Relaxed crystal structures

TbZr2Ru3 (P4/mmm), relaxed in r2SCAN:
{"group": "P4/mmm", "cell": {"a": 3.29, "c": 10.014}, "sites": [["Tb", "1a", 0, 0, 0], ["Zr", "2g", 0, 0, 0.3359], ["Ru", "1d", 0.5, 0.5, 0.5], ["Ru", "2h", 0.5, 0.5, 0.1836]]}

Zr2RuPd2 (I4/mmm), relaxed in r2SCAN:
{"group": "I4/mmm", "cell": {"a": 3.354, "c": 15.324}, "sites": [["Ru", "2a", 0, 0, 0], ["Zr", "4e", 0, 0, 0.3936], ["Pd", "4e", 0, 0, 0.1984]]}

ZrIr2Pd2 (Cmmm), relaxed in r2SCAN:
{"group": "Cmmm", "cell": {"a": 3.961, "b": 19.777, "c": 3.964}, "sites": [["Ir", "2b", 0.5, 0, 0], ["Ir", "2d", 0, 0, 0.5], ["Zr", "4i", 0, 0.0982, 0], ["Ir", "4j", 0, 0.4001, 0.5], ["Pd", "4i", 0, 0.3015, 0], ["Pd", "4j", 0, 0.2, 0.5]]}

ZrRh2Pd2 (Cmmm), relaxed in r2SCAN:
{"group": "Cmmm", "cell": {"a": 3.935, "b": 19.8, "c": 3.945}, "sites": [["Rh", "2b", 0.5, 0, 0], ["Rh", "2d", 0, 0, 0.5], ["Zr", "4i", 0, 0.0969, 0], ["Rh", "4j", 0, 0.4003, 0.5], ["Pd", "4i", 0, 0.3012, 0], ["Pd", "4j", 0, 0.1998, 0.5]]}

Zr2RhPt7 (Cmmm), relaxed in r2SCAN:
{"group": "Cmmm", "cell": {"a": 3.969, "b": 19.917, "c": 4.031}, "sites": [["Rh", "2b", 0.5, 0, 0], ["Pt", "2d", 0, 0, 0.5], ["Zr", "4i", 0, 0.0994, 0], ["Pt", "4j", 0, 0.4008, 0.5], ["Pt", "4i", 0, 0.3035, 0], ["Pt", "4j", 0, 0.2004, 0.5]]}

Zr2Pt7Au (C2/m), relaxed in r2SCAN:
{"group": "C2/m", "cell": {"a": 9.852, "b": 5.686, "c": 23.284, "beta": 90.05}, "sites": [["Au", "4i", 0.3306, 0, 0.0502], ["Au", "4i", 0.8303, 0, 0.0495], ["Pt", "8j", 0.5781, 0.2499, 0.0528], ["Zr", "4i", 0.0023, 0, 0.1514], ["Pt", "4i", 0.5016, 0, 0.1521], ["Pt", "8j", 0.2495, 0.2519, 0.1521], ["Zr", "4i", 0.6663, 0, 0.2479], ["Pt", "4i", 0.1691, 0, 0.2516], ["Pt", "8j", 0.9141, 0.2557, 0.2513], ["Zr", "4i", -0.0005, 0, 0.3474], ["Pt", "4i", 0.5004, 0, 0.3512], ["Pt", "8j", 0.2494, 0.2511, 0.3515], ["Zr", "4i", 0.3333, 0, 0.4502], ["Pt", "4i", 0.8332, 0, 0.4505], ["Pt", "8j", 0.5831, 0.2501, 0.4503]]}

Zr4Pt13Au3 (C2/m), relaxed in r2SCAN:
{"group": "C2/m", "cell": {"a": 9.882, "b": 5.695, "c": 23.319, "beta": 90.3}, "sites": [["Au", "4i", 0.334, 0, 0.0506], ["Pt", "4i", 0.8365, 0, 0.0551], ["Au", "8j", 0.5855, 0.2512, 0.0506], ["Zr", "4i", -0.0069, 0, 0.1544], ["Pt", "4i", 0.4963, 0, 0.1533], ["Pt", "8j", 0.2441, 0.2516, 0.1529], ["Zr", "4i", 0.6627, 0, 0.2487], ["Pt", "4i", 0.1672, 0, 0.252], ["Pt", "8j", 0.9112, 0.2548, 0.2522], ["Zr", "4i", -0.002, 0, 0.3483], ["Pt", "4i", 0.4986, 0, 0.3518], ["Pt", "8j", 0.2474, 0.2511, 0.3518], ["Zr", "4i", 0.3324, 0, 0.4504], ["Pt", "4i", 0.8327, 0, 0.4505], ["Pt", "8j", 0.5825, 0.25, 0.4505]]}

Zr4Pt13Au3 (P-3m1), relaxed in PBEsol:
{"group": "P-3m1", "cell": {"a": 5.662, "c": 23.174}, "sites": [["Pt", "2d", "1/3", "2/3", 0.052], ["Au", "6i", 0.8328, 0.1672, 0.0511], ["Zr", "2c", 0, 0, 0.1557], ["Pt", "6i", 0.5004, 0.4996, 0.1524], ["Zr", "2d", "2/3", "1/3", 0.2489], ["Pt", "6i", 0.1703, 0.8297, 0.2517], ["Zr", "2c", 0, 0, 0.3486], ["Pt", "6i", 0.5007, 0.4993, 0.3516], ["Zr", "2d", "1/3", "2/3", 0.4503], ["Pt", "6i", 0.8334, 0.1666, 0.4504]]}

Zr3Pt10Au2 (P3m1), relaxed in PBEsol:
{"group": "P3m1", "cell": {"a": 5.657, "c": 34.755}, "sites": [["Au", "1c", "2/3", "1/3", 0.0314], ["Au", "3d", 0.1667, 0.8333, 0.0329], ["Zr", "1a", 0, 0, 0.1037], ["Pt", "3d", 0.5001, 0.4999, 0.1009], ["Zr", "1b", "1/3", "2/3", 0.1649], ["Pt", "3d", 0.8299, 0.1701, 0.1673], ["Zr", "1a", 0, 0, 0.2337], ["Pt", "3d", 0.4997, 0.5003, 0.2335], ["Zr", "1c", "2/3", "1/3", 0.2993], ["Pt", "3d", 0.1703, 0.8297, 0.2999], ["Zr", "1a", 0, 0, 0.3661], ["Pt", "3d", 0.5001, 0.4999, 0.3662], ["Zr", "1b", "1/3", "2/3", 0.4324], ["Pt", "3d", 0.8298, 0.1702, 0.4325], ["Zr", "1a", 0, 0, 0.4989], ["Pt", "3d", 0.5, 0.5, 0.4988], ["Zr", "1c", "2/3", "1/3", 0.5653], ["Pt", "3d", 0.1702, 0.8298, 0.5652], ["Zr", "1a", 0, 0, 0.6318], ["Pt", "3d", 0.5, 0.5, 0.6315], ["Zr", "1b", "1/3", "2/3", 0.6984], ["Pt", "3d", 0.8295, 0.1705, 0.6978], ["Zr", "1a", 0, 0, 0.764], ["Pt", "3d", 0.4994, 0.5006, 0.7642], ["Zr", "1c", "2/3", "1/3", 0.832], ["Pt", "3d", 0.1655, 0.8345, 0.8294], ["Au", "1b", "1/3", "2/3", 0.8963], ["Pt", "3d", 0.8352, 0.1648, 0.8956], ["Pt", "1a", 0, 0, 0.9641], ["Au", "3d", 0.5007, 0.4993, 0.9631]]}

Zr2PdPt6Au (C2/m), relaxed in PBEsol:
{"group": "C2/m", "cell": {"a": 9.767, "b": 5.647, "c": 23.115, "beta": 89.72}, "sites": [["Au", "4i", 0.3362, 0, 0.0494], ["Au", "4i", 0.8349, 0, 0.049], ["Pd", "8j", 0.5838, 0.2505, 0.0518], ["Zr", "4i", 0.0054, 0, 0.151], ["Pt", "4i", 0.5054, 0, 0.1512], ["Pt", "8j", 0.2536, 0.2514, 0.1512], ["Zr", "4i", 0.6695, 0, 0.2474], ["Pt", "4i", 0.1729, 0, 0.2508], ["Pt", "8j", 0.9179, 0.2551, 0.2509], ["Zr", "4i", 0.0017, 0, 0.3473], ["Pt", "4i", 0.5023, 0, 0.351], ["Pt", "8j", 0.2514, 0.2509, 0.3511], ["Zr", "4i", 0.3339, 0, 0.4501], ["Pt", "4i", 0.8339, 0, 0.4503], ["Pt", "8j", 0.5838, 0.25, 0.4503]]}

Zr4Pt13Au3 (C2/m), relaxed in r2SCAN:
{"group": "C2/m", "cell": {"a": 9.863, "b": 5.691, "c": 23.654, "beta": 97.81}, "sites": [["Au", "4i", 0.6776, 0, 0.0558], ["Pt", "4i", 0.1751, 0, 0.0554], ["Au", "8j", 0.424, 0.251, 0.0493], ["Zr", "4i", 0.0543, 0, 0.1518], ["Pt", "4i", 0.5537, 0, 0.1558], ["Pt", "8j", 0.3075, 0.244, 0.155], ["Zr", "4i", 0.7526, 0, 0.2511], ["Pt", "4i", 0.2528, 0, 0.2527], ["Pt", "8j", 0.0025, 0.2494, 0.253], ["Zr", "4i", 0.452, 0, 0.3521], ["Pt", "4i", 0.9559, 0, 0.3519], ["Pt", "8j", 0.7, 0.2556, 0.3517], ["Zr", "4i", 0.8162, 0, 0.4473], ["Pt", "4i", 0.3179, 0, 0.4511], ["Pt", "8j", 0.0673, 0.2507, 0.4511]]}

Zr4Pt13Au3 (Pmm2), relaxed in r2SCAN:
{"group": "Pmm2", "cell": {"a": 4.043, "b": 4.019, "c": 20.204}, "sites": [["Pt", "1b", 0, 0.5, 0], ["Pt", "1c", 0.5, 0, 0.0001], ["Zr", "1a", 0, 0, 0.099], ["Pt", "1d", 0.5, 0.5, 0.0989], ["Pt", "1b", 0, 0.5, 0.1979], ["Pt", "1c", 0.5, 0, 0.1984], ["Zr", "1a", 0, 0, 0.2994], ["Pt", "1d", 0.5, 0.5, 0.2965], ["Pt", "1b", 0, 0.5, 0.395], ["Au", "1c", 0.5, 0, 0.3996], ["Au", "1a", 0, 0, 0.5023], ["Au", "1d", 0.5, 0.5, 0.5027], ["Pt", "1b", 0, 0.5, 0.6056], ["Pt", "1c", 0.5, 0, 0.6058], ["Zr", "1a", 0, 0, 0.6986], ["Pt", "1d", 0.5, 0.5, 0.7028], ["Pt", "1b", 0, 0.5, 0.8022], ["Pt", "1c", 0.5, 0, 0.8022], ["Zr", "1a", 0, 0, 0.8995], ["Pt", "1d", 0.5, 0.5, 0.9012]]}

Zr2Pt7Au (Amm2), relaxed in PBEsol:
{"group": "Amm2", "cell": {"a": 3.99, "b": 4.004, "c": 59.995}, "sites": [["Pt", "2b", 0.5, 0, 0], ["Pt", "2a", 0, 0, 0.5], ["Zr", "2a", 0, 0, 0.0334], ["Pt", "2b", 0.5, 0, 0.5332], ["Pt", "2b", 0.5, 0, 0.0665], ["Pt", "2a", 0, 0, 0.5665], ["Zr", "2a", 0, 0, 0.1002], ["Pt", "2b", 0.5, 0, 0.5996], ["Pt", "2b", 0.5, 0, 0.1328], ["Pt", "2a", 0, 0, 0.6328], ["Zr", "2a", 0, 0, 0.1673], ["Pt", "2b", 0.5, 0, 0.6661], ["Pt", "2b", 0.5, 0, 0.1988], ["Pt", "2a", 0, 0, 0.6989], ["Au", "2a", 0, 0, 0.2331], ["Pt", "2b", 0.5, 0, 0.732], ["Zr", "2a", 0, 0, 0.9666], ["Pt", "2b", 0.5, 0, 0.4667], ["Pt", "2b", 0.5, 0, 0.9335], ["Pt", "2a", 0, 0, 0.4335], ["Zr", "2a", 0, 0, 0.8998], ["Pt", "2b", 0.5, 0, 0.4003], ["Pt", "2b", 0.5, 0, 0.8671], ["Pt", "2a", 0, 0, 0.3672], ["Zr", "2a", 0, 0, 0.8326], ["Pt", "2b", 0.5, 0, 0.3338], ["Pt", "2b", 0.5, 0, 0.8011], ["Pt", "2a", 0, 0, 0.3013], ["Au", "2a", 0, 0, 0.7662], ["Au", "2b", 0.5, 0, 0.2672]]}
